Relaxed structures: R-3m RbHoO2(10-14) on Fm-3m CaF2(111)

2 cells of RbHoO2(10-14) on 4 of CaF2(111), with [1-210] along [1-21]; the film is strained by +1.0% and −3.5% in the plane and +0.7% along its normal. The learned potential PET-MAD placed the film on the substrate, for up to three pairs of terminations. DFT then relaxed up to 6 Å on each side of the interface, with the rest of the substrate held and the rest of the film rigid, and the same atoms of each slab alone.

The interface (24 Ca, 48 F, 16 Ho, 32 O and 16 Rb atoms), relaxed in r2SCAN+rVV10:
136
Lattice="0 6.6465 0 -7.6747 0 0 0 0 51.84" pbc="T T F"
F -7.67 0.002 6.804
F -3.833 0.002 6.804
F -5.752 3.325 6.804
F -1.914 3.325 6.804
Ca -5.754 1.106 7.613
Ca -1.917 1.106 7.613
Ca -7.673 4.429 7.613
Ca -3.835 4.429 7.613
F -7.67 2.216 8.403
F -3.833 2.216 8.403
F -5.752 5.539 8.403
F -1.914 5.539 8.403
F -5.756 1.107 9.946
F -1.918 1.107 9.946
F -3.837 4.431 9.946
F 0 4.431 9.946
Ca -3.841 2.215 10.73
Ca -0.004 2.215 10.73
Ca -5.76 5.538 10.73
Ca -1.922 5.538 10.73
F -5.756 3.322 11.518
F -1.919 3.322 11.518
F -3.837 6.645 11.518
F 0 6.645 11.518
F -3.837 2.216 13.089
F 0 2.216 13.089
F -5.756 5.539 13.089
F -1.919 5.539 13.089
Ca -3.837 0 13.873
Ca 0 0 13.873
Ca -5.756 3.323 13.873
Ca -1.919 3.323 13.873
F -5.756 1.108 14.656
F -1.919 1.108 14.656
F -3.837 4.431 14.656
F 0 4.431 14.656
F -3.837 0 16.223
F 0 0 16.223
F -5.756 3.323 16.223
F -1.919 3.323 16.223
Ca -5.756 1.108 17.006
Ca -1.919 1.108 17.006
Ca -3.837 4.431 17.006
Ca 0 4.431 17.006
F -3.837 2.216 17.789
F 0 2.216 17.789
F -5.756 5.539 17.789
F -1.919 5.539 17.789
F -5.766 1.107 19.364
F -1.913 1.088 19.351
F -7.665 4.445 19.354
F -3.853 4.442 19.362
Ca -3.802 2.231 20.145
Ca -0.033 2.221 20.148
Ca -5.763 5.555 20.114
Ca -1.925 5.508 20.157
F -3.823 0.033 20.919
F -5.771 3.299 20.903
F -1.906 3.323 20.894
F -0.025 6.645 20.958
F -5.701 5.522 22.419
F -0.055 2.208 22.548
F -3.808 2.296 22.516
F -1.967 5.497 22.534
Ca -3.9 0.006 23.219
Ca -0.12 0.001 23.247
Ca -5.704 3.325 23.154
Ca -1.82 3.322 23.628
F -7.491 4.499 23.943
F -5.82 1.096 23.978
F -2.137 1.063 24.137
F -3.819 4.565 24.299
O -1.53 3.159 25.953
Rb -6.619 4.834 26.43
Rb -6.62 1.5 26.483
O -1.341 6.388 26.534
Ho -2.763 1.425 26.625
Ho -2.882 4.787 26.608
O -4.333 6.486 26.791
O -4.357 3.073 26.887
O -2.921 4.771 28.842
O -2.873 1.464 28.854
Ho -4.433 3.113 29.112
Rb -0.544 3.14 29.058
Ho -4.436 6.447 29.116
Rb -0.575 6.438 29.154
O -5.944 1.45 29.38
O -5.935 4.788 29.373
O -4.485 3.13 31.418
O -4.485 6.453 31.418
Rb -2.177 1.45 31.679
Ho -6.013 1.451 31.678
Ho -6.013 4.774 31.678
Rb -2.177 4.773 31.679
O -7.544 3.093 31.938
O -7.544 6.416 31.938
O -6.062 1.468 33.977
O -6.062 4.791 33.977
Ho -7.591 3.112 34.238
Rb -3.755 3.111 34.239
Ho -7.591 6.436 34.238
Rb -3.755 6.435 34.239
O -1.447 1.431 34.498
O -1.447 4.755 34.498
O -7.64 3.13 36.537
O -7.64 6.453 36.537
Rb -5.333 1.45 36.799
Ho -1.494 1.451 36.798
Rb -5.333 4.773 36.799
Ho -1.494 4.774 36.798
O -3.025 3.093 37.058
O -3.025 6.416 37.058
O -1.543 1.468 39.097
O -1.543 4.791 39.097
Rb -6.91 3.111 39.359
Ho -3.071 3.112 39.358
Rb -6.91 6.435 39.359
Ho -3.071 6.436 39.358
O -4.602 1.431 39.618
O -4.602 4.755 39.618
O -3.139 3.103 41.673
O -3.139 6.426 41.673
Ho -4.626 1.442 41.963
Rb -0.894 1.444 41.967
Ho -4.626 4.766 41.963
Rb -0.894 4.768 41.967
O -6.19 3.104 42.173
O -6.19 6.427 42.173
O -4.78 1.444 44.262
O -4.78 4.768 44.262
Ho -6.367 3.104 44.366
Ho -6.367 6.427 44.366
O -0.121 1.444 44.633
O -0.121 4.768 44.633
Rb -2.482 3.105 44.934
Rb -2.482 6.428 44.934

The strained slab of R-3m RbHoO2(10-14) alone (16 Ho, 32 O and 16 Rb atoms), relaxed in r2SCAN+rVV10:
64
Lattice="0 6.6465 0 -7.6747 0 0 0 0 32" pbc="T T F"
Rb -6.599 1.467 6.722
Rb -6.6 4.79 6.709
O -1.319 3.129 6.963
O -1.318 6.452 6.964
Ho -2.732 1.467 7.235
Ho -2.732 4.79 7.235
O -4.3 3.129 7.324
O -4.3 6.452 7.324
O -2.905 1.467 9.389
O -2.905 4.79 9.389
Ho -4.462 3.129 9.603
Rb -0.521 3.128 9.612
Ho -4.462 6.452 9.602
Rb -0.524 6.45 9.615
O -5.941 1.467 9.864
O -5.94 4.79 9.865
O -4.485 3.139 11.906
O -4.485 6.462 11.906
Ho -6.013 1.46 12.166
Rb -2.177 1.459 12.168
Ho -6.013 4.783 12.166
Rb -2.177 4.782 12.168
O -7.544 3.102 12.427
O -7.544 6.425 12.427
O -6.062 1.477 14.466
O -6.062 4.8 14.466
Ho -7.591 3.121 14.726
Rb -3.755 3.12 14.728
Ho -7.591 6.445 14.726
Rb -3.755 6.444 14.728
O -1.447 1.44 14.987
O -1.447 4.764 14.987
O -7.64 3.139 17.026
O -7.64 6.462 17.026
Rb -5.333 1.459 17.288
Ho -1.494 1.46 17.286
Rb -5.333 4.782 17.288
Ho -1.494 4.783 17.286
O -3.025 3.102 17.547
O -3.025 6.425 17.547
O -1.543 1.477 19.586
O -1.543 4.8 19.586
Rb -6.91 3.12 19.848
Ho -3.072 3.121 19.846
Rb -6.91 6.444 19.848
Ho -3.072 6.445 19.846
O -4.603 1.44 20.107
O -4.603 4.764 20.107
O -3.139 3.112 22.162
O -3.139 6.435 22.162
Ho -4.626 1.451 22.452
Rb -0.894 1.453 22.456
Ho -4.626 4.775 22.452
Rb -0.894 4.777 22.456
O -6.19 3.113 22.662
O -6.19 6.436 22.662
O -4.78 1.454 24.751
O -4.78 4.777 24.751
Ho -6.367 3.113 24.855
Ho -6.367 6.436 24.855
O -0.121 1.454 25.122
O -0.121 4.777 25.122
Rb -2.482 3.114 25.422
Rb -2.482 6.438 25.422
